Relaxed surfaces of Ga3Y (P63/mmc)

Miller indices refer to the conventional cell with roughly a = 6.2 Å, c = 4.5 Å. A slab's termination, or an adsorbate's site, needn't be the most stable one. Unless it was free, the lattice is the bulk crystal's, which may come from another functional.

A (20-21) slab (30 Ga and 10 Y atoms), relaxed in r2SCAN:
40
Lattice="6.2824 0 0 3.1412 10.4967 0 0 0 25.4026" pbc="T T F"
Ga 6.282 0.434 7.527
Ga 4.824 5.222 7.875
Ga 7.741 5.222 7.875
Y 3.141 0.106 8.02
Ga 1.375 2.607 8.059
Ga 4.907 2.607 8.059
Ga 6.282 7.501 8.097
Y 3.141 7.779 8.309
Ga 6.282 3.96 10.023
Y 3.141 3.888 10.27
Ga 4.938 9.083 10.259
Ga 7.627 9.083 10.259
Ga 4.92 6.328 10.379
Ga 7.645 6.328 10.379
Y 6.282 1.017 10.678
Ga 3.141 0.944 10.812
Ga 6.282 7.745 12.251
Y 3.141 7.684 12.465
Ga 1.775 2.42 12.646
Ga 4.508 2.42 12.646
Ga 4.916 10.113 12.756
Ga 7.649 10.113 12.756
Y 6.282 4.849 12.938
Ga 3.141 4.788 13.152
Ga 3.141 1.092 14.591
Y 6.282 1.019 14.724
Ga 4.504 6.205 15.023
Ga 8.061 6.205 15.023
Ga 1.797 3.45 15.144
Ga 4.486 3.45 15.144
Y 6.282 8.645 15.132
Ga 3.141 8.573 15.38
Y 6.282 4.754 17.093
Ga 3.141 5.032 17.305
Ga 4.516 9.926 17.343
Ga 8.049 9.926 17.343
Y 3.141 1.931 17.383
Ga 4.599 7.311 17.528
Ga 7.965 7.311 17.528
Ga 6.282 1.603 17.875

A (10-10) slab (18 Ga and 6 Y atoms), relaxed in r2SCAN:
24
Lattice="4.4883 0 0 0 6.2824 0 0 0 29.8086" pbc="T T F"
Ga 3.366 3.141 7.765
Y 3.366 0 7.908
Ga 1.122 1.807 8.55
Ga 1.122 4.476 8.55
Ga 3.366 1.777 10.261
Ga 3.366 4.505 10.261
Ga 1.122 3.141 10.993
Y 1.122 0 11.304
Y 3.366 3.141 13.058
Ga 3.366 0 13.313
Ga 1.122 1.385 14.119
Ga 1.122 4.898 14.119
Ga 3.366 1.385 15.69
Ga 3.366 4.898 15.69
Ga 1.122 0 16.496
Y 1.122 3.141 16.751
Y 3.366 0 18.504
Ga 3.366 3.141 18.816
Ga 1.122 1.777 19.547
Ga 1.122 4.505 19.547
Ga 3.366 1.807 21.259
Ga 3.366 4.476 21.259
Y 1.122 0 21.901
Ga 1.122 3.141 22.044

A (10-11) slab (30 Ga and 10 Y atoms), relaxed in r2SCAN:
40
Lattice="6.2824 0 0 3.1412 7.0531 0 0 0 31.8819" pbc="T T F"
Ga 4.85 4.273 7.837
Ga 7.715 4.273 7.837
Ga 6.282 6.336 8.641
Ga 6.282 2.337 8.808
Y 3.141 6.444 8.911
Y 3.141 2.217 9.372
Ga 4.926 4.407 10.443
Ga 7.639 4.407 10.443
Ga 4.949 7.046 11.131
Ga 7.615 7.046 11.131
Y 6.282 2.2 12.18
Ga 3.141 2.067 12.345
Ga 6.282 5.193 12.626
Y 3.141 5.078 12.829
Ga 1.759 0.227 13.838
Ga 4.523 0.227 13.838
Ga 1.775 2.844 14.58
Ga 4.508 2.844 14.58
Y 6.282 5.058 15.64
Ga 3.141 4.883 15.841
Ga 3.141 1.003 16.041
Y 6.282 0.828 16.242
Ga 1.775 3.043 17.302
Ga 4.508 3.043 17.302
Ga 4.523 5.66 18.044
Ga 8.042 5.66 18.044
Y 3.141 0.809 19.053
Ga 6.282 0.694 19.256
Ga 3.141 3.82 19.537
Y 6.282 3.687 19.702
Ga 4.474 5.894 20.75
Ga 8.091 5.894 20.75
Ga 1.356 1.479 21.439
Ga 4.926 1.479 21.439
Y 3.141 3.669 22.51
Y 6.282 6.496 22.971
Ga 6.282 3.549 23.074
Ga 3.141 6.604 23.241
Ga 1.433 1.614 24.045
Ga 4.85 1.614 24.045

A (30-31) slab (42 Ga and 14 Y atoms), relaxed in r2SCAN:
56
Lattice="6.2824 0 0 3.1412 14.5225 0 0 0 26.6734" pbc="T T F"
Ga 6.283 0.653 7.567
Ga 1.349 2.838 7.822
Ga 4.934 2.838 7.822
Y 3.14 0.437 8.045
Ga 7.717 9.676 8.749
Ga 6.28 11.949 8.679
Ga 4.847 9.676 8.75
Y 3.141 12.285 8.8
Ga 6.282 4.766 9.063
Ga 4.904 7.116 9.263
Ga 7.66 7.115 9.264
Y 3.142 4.585 9.586
Y 6.282 1.779 10.598
Ga 4.941 13.867 10.557
Ga 7.621 13.867 10.557
Ga 3.14 1.767 10.667
Ga 4.934 11.144 11.05
Ga 7.629 11.144 11.049
Ga 6.283 8.714 11.055
Y 3.141 8.703 11.265
Y 6.283 5.862 12.031
Ga 1.776 3.478 12.219
Ga 4.505 3.478 12.217
Ga 3.141 5.86 12.249
Ga 6.281 12.879 12.7
Ga 1.747 0.78 12.881
Ga 4.535 0.781 12.881
Y 3.14 12.813 12.895
Ga 1.747 7.626 13.793
Ga 4.536 7.627 13.793
Y 6.283 10.117 13.779
Ga 3.143 10.051 13.973
Ga 3.141 2.547 14.425
Ga 1.777 4.929 14.456
Ga 4.506 4.93 14.455
Y 6.282 2.545 14.642
Y 6.282 14.227 15.408
Ga 4.49 11.786 15.624
Ga 8.077 11.786 15.625
Ga 3.141 14.216 15.619
Ga 3.143 6.641 16.006
Y 6.283 6.629 16.075
Ga 4.483 9.063 16.116
Ga 8.085 9.063 16.116
Y 3.141 3.822 17.087
Ga 1.379 1.292 17.41
Ga 4.905 1.293 17.41
Ga 6.283 3.641 17.611
Y 6.283 10.645 17.874
Ga 4.577 13.254 17.923
Ga 7.99 13.254 17.925
Ga 3.144 10.981 17.995
Y 3.142 7.97 18.629
Ga 1.348 5.569 18.851
Ga 4.933 5.57 18.851
Ga 6.282 7.754 19.106

A (10-12) slab (30 Ga and 10 Y atoms), relaxed in r2SCAN:
40
Lattice="6.2824 0 0 0 11.7708 0 0 0 24.9814" pbc="T T F"
Ga 3.141 9.604 7.778
Y 0 9.804 7.991
Ga 1.391 3.026 8.24
Ga 4.892 3.026 8.24
Ga 1.771 7.377 8.628
Ga 4.512 7.377 8.628
Ga 0 0.907 8.663
Y 3.141 0.521 9.133
Ga 0 5.083 9.172
Y 3.141 4.813 9.787
Ga 1.804 9.636 10.22
Ga 4.478 9.636 10.22
Ga 1.412 2.336 10.769
Ga 4.87 2.336 10.769
Ga 3.141 7.481 11.075
Y 0 7.304 11.188
Y 0 11.447 11.732
Ga 3.141 11.236 11.942
Ga 1.324 4.6 12.093
Ga 4.959 4.6 12.093
Ga 1.817 8.987 12.888
Ga 4.465 8.987 12.888
Ga 0 2.351 13.04
Y 3.141 2.14 13.249
Y 3.141 6.283 13.793
Ga 0 6.106 13.907
Ga 1.729 11.251 14.213
Ga 4.554 11.251 14.213
Ga 1.337 3.951 14.762
Ga 4.945 3.951 14.762
Y 0 8.774 15.195
Y 0 1.295 15.849
Ga 3.141 8.504 15.81
Ga 3.141 0.909 16.319
Ga 1.371 6.21 16.353
Ga 4.912 6.21 16.353
Ga 1.751 10.561 16.742
Ga 4.532 10.561 16.742
Y 3.141 3.783 16.99
Ga 0 3.983 17.203

A (30-31) slab (42 Ga and 14 Y atoms), relaxed in r2SCAN:
56
Lattice="6.2824 0 0 3.1412 14.5225 0 0 0 26.2297" pbc="T T F"
Ga 3.141 1.552 7.799
Ga 4.902 13.729 7.788
Ga 7.663 13.729 7.788
Y 6.282 1.575 7.913
Ga 6.282 8.973 8.138
Ga 4.912 11.2 8.348
Ga 7.653 11.2 8.348
Y 3.141 8.766 8.609
Ga 1.788 3.491 9.304
Ga 4.495 3.491 9.304
Ga 3.141 5.845 9.293
Y 6.282 6.027 9.356
Ga 1.765 0.735 10.143
Ga 4.517 0.735 10.143
Ga 6.282 12.884 10.087
Y 3.141 12.832 10.272
Ga 1.783 7.651 11.079
Ga 4.499 7.651 11.079
Y 6.282 10.092 11.137
Ga 3.141 10.039 11.223
Ga 3.141 2.536 11.555
Ga 1.789 4.966 11.621
Ga 4.493 4.966 11.621
Y 6.282 2.505 11.947
Ga 4.511 11.803 12.825
Ga 8.053 11.803 12.825
Y 6.282 14.271 12.792
Ga 3.141 14.201 12.954
Ga 3.141 6.691 13.276
Y 6.282 6.621 13.438
Ga 4.511 9.088 13.405
Ga 8.053 9.088 13.405
Y 3.141 3.864 14.283
Ga 1.352 1.403 14.608
Ga 4.93 1.403 14.608
Ga 6.282 3.834 14.674
Ga 3.141 10.853 15.007
Y 6.282 10.8 15.092
Ga 4.499 13.241 15.151
Ga 8.066 13.241 15.151
Y 3.141 8.06 15.957
Ga 1.376 5.634 16.087
Ga 4.907 5.634 16.087
Ga 6.282 8.008 16.143
Y 3.141 0.342 16.873
Ga 6.282 0.524 16.936
Ga 1.354 2.878 16.926
Ga 4.929 2.878 16.926
Y 3.141 12.126 17.621
Ga 4.912 9.692 17.881
Ga 7.653 9.692 17.881
Ga 6.282 11.919 18.092
Y 3.141 4.794 18.317
Ga 6.282 4.817 18.431
Ga 4.902 7.163 18.442
Ga 7.663 7.163 18.442

A (11-22) slab (36 Ga and 12 Y atoms), relaxed in r2SCAN:
48
Lattice="7.721 0 0 0 10.8815 0 0 0 26.0152" pbc="T T F"
Ga 0.487 6.245 7.7
Ga 4.348 10.077 7.7
Y 3.15 7.341 8.584
Y 7.011 8.981 8.584
Ga 3.233 1.545 8.661
Ga 7.094 3.896 8.661
Ga 5.877 6.158 8.989
Ga 2.017 10.164 8.989
Ga 5.745 0.986 9.124
Ga 1.884 4.455 9.124
Ga 0.565 6.905 10.255
Ga 4.426 9.417 10.255
Y 0.658 1.786 10.367
Y 4.518 3.655 10.367
Ga 3.385 0.857 11.174
Ga 7.245 4.583 11.174
Ga 3.023 6.185 11.301
Ga 6.884 10.137 11.301
Y 5.776 7.31 11.999
Y 1.915 9.012 11.999
Ga 5.871 1.577 12.121
Ga 2.011 3.864 12.121
Ga 0.8 6.198 12.848
Ga 4.661 10.124 12.848
Ga 0.664 0.758 13.167
Ga 4.524 4.683 13.167
Ga 3.314 7.017 13.894
Ga 7.174 9.305 13.894
Y 3.409 1.869 14.016
Y 7.269 3.571 14.016
Ga 6.162 0.744 14.714
Ga 2.301 4.697 14.714
Ga 5.8 6.298 14.841
Ga 1.939 10.024 14.841
Y 0.806 7.227 15.648
Y 4.667 9.096 15.648
Ga 0.899 1.465 15.76
Ga 4.759 3.976 15.76
Ga 3.44 6.427 16.891
Ga 7.301 9.896 16.891
Ga 3.308 0.717 17.026
Ga 7.168 4.723 17.026
Y 6.035 1.9 17.431
Y 2.174 3.54 17.431
Ga 5.951 6.985 17.354
Ga 2.091 9.337 17.354
Ga 0.976 0.805 18.316
Ga 4.837 4.636 18.316

A (0001) slab (18 Ga and 6 Y atoms), relaxed in r2SCAN:
24
Lattice="6.2824 0 0 -3.1412 5.4407 0 0 0 26.5207" pbc="T T F"
Ga 0 1.632 7.601
Ga -1.728 4.625 7.601
Ga 1.728 4.625 7.601
Y 3.141 1.814 7.847
Ga 1.337 0.772 9.904
Ga 4.945 0.772 9.904
Ga 3.141 3.897 9.904
Y 0 3.627 9.957
Y 3.141 1.814 12.107
Ga 0 1.587 12.157
Ga -1.767 4.647 12.157
Ga 1.767 4.647 12.157
Ga 1.375 0.794 14.364
Ga 4.908 0.794 14.364
Y 0 3.627 14.413
Ga 3.141 3.854 14.364
Ga 0 1.544 16.617
Y 3.141 1.814 16.564
Ga -1.804 4.669 16.617
Ga 1.804 4.669 16.617
Y 0 3.627 18.673
Ga 1.414 0.816 18.92
Ga 4.869 0.816 18.92
Ga 3.141 3.808 18.92
